Relaxed structures from a DFT study of the reaction O-H* + Si2Cl6 → O-Si(SiCl3)Cl2* + HCl (first ligand exchange; SiCl3 = trichlorosilyl) on hydroxylated β-Ga2O3(010), with 5.8 terminal OH and 5.8 bridging OH per nm²

They can include metastable forms and reference structures, such as a clean host or a free molecule. Learned potentials proposed many of the starting structures, and made any amorphous part.

A slab (Cl5Ga48H31O88Si2), relaxed in r2SCAN+rVV10 with the first 64 atoms held:
174
Lattice="11.595 0 0 -2.9132 11.8541 0 0 0 30" pbc="T T F"
H 0.086 2.013 6
H 5.876 2.017 6.003
H 3.481 5.823 6.08
H 9.279 5.826 6.08
H 0.776 6.104 6.14
H 6.575 6.106 6.142
H 3.143 9.469 6.338
H 8.938 9.467 6.337
O 2.661 6.245 6.366
O 8.458 6.245 6.366
O -0.102 5.953 6.536
O 5.697 5.956 6.538
O 8.56 10.249 6.75
O 2.764 10.25 6.752
O -0.211 1.915 6.909
O 5.583 1.913 6.912
H -0.789 7.461 7.334
H 5.008 7.463 7.335
H 4.661 0.448 7.402
H 10.461 0.448 7.402
H -1.98 11.414 7.382
H 3.818 11.414 7.382
H 4.384 3.201 7.571
H 10.173 3.206 7.567
Ga 0.117 4.928 8.009
Ga 5.914 4.929 8.009
Ga 2.827 6.977 7.999
Ga 8.624 6.977 8
O 1.466 0.061 8.066
O 7.262 0.062 8.067
O -1.32 7.886 8.054
O 4.476 7.888 8.054
O 1.3 11.826 8.138
O 7.098 11.827 8.137
O 1.547 3.789 8.156
O 7.344 3.789 8.156
O 4.306 3.982 8.152
O 10.102 3.982 8.155
O 1.374 8.075 8.206
O 7.172 8.075 8.206
Ga 1.709 9.922 8.244
Ga 7.506 9.922 8.244
Ga 1.116 1.959 8.26
Ga 6.912 1.959 8.261
Ga 2.921 4.041 9.534
Ga 8.717 4.042 9.535
Ga 4.236 1.048 9.644
Ga 10.034 1.049 9.644
O 2.686 2.036 9.598
O 8.483 2.036 9.598
O 0.06 5.902 9.586
O 5.857 5.903 9.587
O 2.857 5.961 9.554
O 8.654 5.961 9.554
Ga -0.03 7.827 9.558
Ga 5.768 7.827 9.558
O 0.17 9.834 9.603
O 5.967 9.835 9.604
Ga -1.381 10.825 9.586
Ga 4.416 10.825 9.586
O 2.834 9.941 9.747
O 8.632 9.941 9.747
O 0.026 1.931 9.768
O 5.823 1.93 9.769
O 4.15 3.979 11.049
O -1.291 7.876 11.041
O 4.506 7.883 11.04
O 1.542 3.848 11.13
O 7.339 3.849 11.134
O 9.949 3.98 11.051
Ga -0.034 4.842 11.074
Ga 5.762 4.839 11.071
Ga 2.901 7.003 11.072
Ga 8.694 7.003 11.07
O 1.332 8.01 11.141
O 7.127 8.014 11.138
O 4.275 0.047 11.188
O 10.073 0.048 11.186
Ga 1.329 1.871 11.215
Ga 7.126 1.87 11.221
Ga 1.55 9.991 11.216
Ga 7.344 9.992 11.211
O -1.403 11.815 11.155
O 4.395 11.815 11.157
Ga 2.983 4.048 12.564
Ga 8.783 4.044 12.565
O 0.046 5.89 12.588
O 5.844 5.902 12.572
O 2.816 5.964 12.592
O 8.609 5.96 12.588
Ga -0.121 7.81 12.565
Ga 5.669 7.822 12.568
O 0.097 9.795 12.645
O 5.886 9.807 12.647
Ga 4.357 1.062 12.732
Ga 10.147 1.065 12.727
O 0.166 1.933 12.74
O 5.971 1.923 12.745
O 2.777 2.056 12.653
O 8.573 2.064 12.658
O 8.501 9.941 12.743
Ga -1.475 10.8 12.702
Ga 4.318 10.819 12.716
O 2.706 9.946 12.751
O 4.288 4.001 14.007
O 10.074 4.002 14.025
O 4.377 7.849 14.02
O -1.413 7.856 14.009
Ga 0.077 4.861 14.105
Ga 5.869 4.896 14.093
Ga 2.796 6.955 14.141
Ga 8.593 6.978 14.119
Ga 1.427 1.887 14.224
O 1.649 3.91 14.152
O 7.421 3.907 14.177
O 1.245 7.948 14.171
O 7.032 7.953 14.151
Ga 1.447 9.965 14.241
Ga 7.233 9.966 14.228
O -1.421 11.818 14.244
O 4.267 0.039 14.257
O 10.068 0.046 14.255
Ga 7.21 1.896 14.264
O 4.368 11.832 14.267
Ga 3.201 3.994 15.523
Ga 8.965 4.015 15.523
Ga -0.3 7.856 15.521
Ga 5.489 7.855 15.533
O 0.053 2.019 15.635
O 2.768 2.161 15.637
O 8.603 2.176 15.631
O 0.099 5.945 15.612
O 8.629 5.907 15.644
O 5.892 5.958 15.611
O 0.038 9.701 15.589
O 5.838 9.698 15.585
O 5.826 1.96 15.657
O 2.848 5.886 15.679
O 8.535 9.884 15.729
Ga 4.207 1.029 15.826
Ga 10.038 1.051 15.815
O 2.74 9.913 15.752
Ga -1.415 10.801 15.797
Ga 4.397 10.812 15.819
H 5.765 2.741 16.24
H -0.377 5.514 16.349
H 5.441 5.471 16.341
H 9.142 6.407 16.344
H 3.373 6.397 16.365
H 8.001 10.295 16.448
H 0.53 2.054 16.479
H 2.204 10.33 16.471
O 4.529 4.034 16.868
O 10.075 4.204 17.039
O -1.377 7.505 16.987
O 4.423 7.519 17.014
O 10.284 0.013 17.272
O 1.498 11.841 17.283
H 4.048 8.291 17.448
O -1.303 11.644 17.383
O 4.609 11.555 17.439
H -1.726 8.26 17.468
H 6.736 0.175 17.733
H 0.631 11.7 17.699
H 6.503 11.739 17.698
H 4.237 4.032 17.784
H -2.181 11.814 17.754
Si 10.272 3.837 18.571
Cl 0.484 2.838 18.8
Cl 8.765 2.638 19.262
Cl 0.555 6.735 19.594
Cl 8.808 6.881 19.881
Si -1.142 5.673 20.002
Cl -1.008 4.977 21.913

A slab (Cl5Ga48H31O88Si2), relaxed in r2SCAN+rVV10 with the first 64 atoms held:
174
Lattice="11.595 0 0 -2.9132 11.8541 0 0 0 30" pbc="T T F"
H 0.086 2.013 6
H 5.876 2.017 6.003
H 3.481 5.823 6.08
H 9.279 5.826 6.08
H 0.776 6.104 6.14
H 6.575 6.106 6.142
H 3.143 9.469 6.338
H 8.938 9.467 6.337
O 2.661 6.245 6.366
O 8.458 6.245 6.366
O -0.102 5.953 6.536
O 5.697 5.956 6.538
O 8.56 10.249 6.75
O 2.764 10.25 6.752
O -0.211 1.915 6.909
O 5.583 1.913 6.912
H -0.789 7.461 7.334
H 5.008 7.463 7.335
H 4.661 0.448 7.402
H 10.461 0.448 7.402
H -1.98 11.414 7.382
H 3.818 11.414 7.382
H 4.384 3.201 7.571
H 10.173 3.206 7.567
Ga 0.117 4.928 8.009
Ga 5.914 4.929 8.009
Ga 2.827 6.977 7.999
Ga 8.624 6.977 8
O 1.466 0.061 8.066
O 7.262 0.062 8.067
O -1.32 7.886 8.054
O 4.476 7.888 8.054
O 1.3 11.826 8.138
O 7.098 11.827 8.137
O 1.547 3.789 8.156
O 7.344 3.789 8.156
O 4.306 3.982 8.152
O 10.102 3.982 8.155
O 1.374 8.075 8.206
O 7.172 8.075 8.206
Ga 1.709 9.922 8.244
Ga 7.506 9.922 8.244
Ga 1.116 1.959 8.26
Ga 6.912 1.959 8.261
Ga 2.921 4.041 9.534
Ga 8.717 4.042 9.535
Ga 4.236 1.048 9.644
Ga 10.034 1.049 9.644
O 2.686 2.036 9.598
O 8.483 2.036 9.598
O 0.06 5.902 9.586
O 5.857 5.903 9.587
O 2.857 5.961 9.554
O 8.654 5.961 9.554
Ga -0.03 7.827 9.558
Ga 5.768 7.827 9.558
O 0.17 9.834 9.603
O 5.967 9.835 9.604
Ga -1.381 10.825 9.586
Ga 4.416 10.825 9.586
O 2.834 9.941 9.747
O 8.632 9.941 9.747
O 0.026 1.931 9.768
O 5.823 1.93 9.769
O 4.15 3.979 11.047
O 9.943 3.97 11.048
O -1.295 7.879 11.04
O 4.509 7.887 11.04
O 1.541 3.845 11.124
O 7.333 3.842 11.139
Ga -0.038 4.829 11.059
Ga 5.759 4.842 11.073
Ga 2.901 7.01 11.068
Ga 8.696 6.997 11.078
O 1.328 8.014 11.134
O 7.135 8.019 11.144
O 4.276 0.039 11.177
O 10.07 0.051 11.19
Ga 1.332 1.865 11.216
Ga 7.126 1.865 11.224
Ga 1.549 9.985 11.21
Ga 7.355 9.996 11.216
O -1.398 11.811 11.167
O 4.391 11.81 11.162
O 2.778 2.06 12.649
Ga 8.774 4.031 12.563
Ga 2.976 4.053 12.559
O 0.038 5.896 12.552
O 5.853 5.911 12.57
O 8.597 5.945 12.593
O 2.829 5.973 12.586
Ga -0.128 7.81 12.565
Ga 5.68 7.829 12.566
Ga 4.351 1.062 12.705
Ga 10.146 1.06 12.737
O 0.171 1.913 12.741
O 8.566 2.051 12.666
O 0.085 9.799 12.657
O 5.899 9.808 12.654
O 2.706 9.928 12.743
O 8.516 9.965 12.748
Ga -1.468 10.838 12.749
Ga 4.319 10.801 12.716
O 5.967 1.915 12.754
O 4.294 4.021 13.99
O 10.073 3.995 14.005
O -1.417 7.798 14.012
O 4.399 7.864 14.024
O 1.631 3.943 14.122
Ga 0.063 4.891 14.071
Ga 5.88 4.903 14.091
Ga 8.584 6.94 14.141
Ga 2.814 6.976 14.126
O 1.243 7.923 14.139
O 4.274 0.014 14.217
Ga 1.402 1.933 14.245
O 7.412 3.885 14.191
O 7.053 7.958 14.165
Ga 1.424 9.931 14.219
Ga 7.278 9.969 14.241
O 10.067 0.041 14.271
Ga 7.197 1.879 14.271
O 4.356 11.811 14.274
O -1.403 11.85 14.316
Ga 8.997 3.98 15.529
Ga 3.23 4.054 15.518
Ga -0.335 7.794 15.539
Ga 5.514 7.871 15.535
O 0.03 1.975 15.646
O 8.564 2.146 15.644
O 2.767 2.258 15.589
O 0.108 5.918 15.612
O 5.9 5.975 15.6
O 0.041 9.605 15.582
O 5.885 9.715 15.614
Ga 4.145 1.06 15.722
O 5.807 1.864 15.731
O 2.866 5.924 15.683
O 8.636 5.87 15.678
O 2.767 9.887 15.684
O 8.644 9.892 15.677
Ga 10.019 1.036 15.832
Ga 4.414 10.804 15.825
Ga -1.274 10.851 15.887
H 5.684 2.695 16.245
H 0.015 2.713 16.282
H -0.353 5.426 16.336
H 5.491 5.489 16.355
H 3.373 6.42 16.385
H 9.151 6.378 16.376
H 2.285 9.829 16.523
H 8.1 10.091 16.457
O 4.587 4.054 16.827
O 10.316 4.026 16.876
O 0.329 11.809 16.855
O -1.381 7.447 17.031
O 4.465 7.561 17.029
O 10.22 0.081 17.356
O 4.582 11.487 17.477
H -1.63 8.181 17.599
H 4.288 8.299 17.619
H 6.808 0.253 17.75
H 4.359 3.699 17.696
O -1.788 11.351 17.675
H 6.428 11.736 17.731
H 10.027 4.053 17.791
H -2.737 11.64 17.81
Si 2.591 0.321 18.328
Cl 4.598 1.374 18.824
Cl 1.519 2.008 18.903
Cl 1.712 9.378 19.003
Si 0.195 10.499 19.872
Cl -1.366 9.19 20.162
Cl 0.82 11.118 21.701
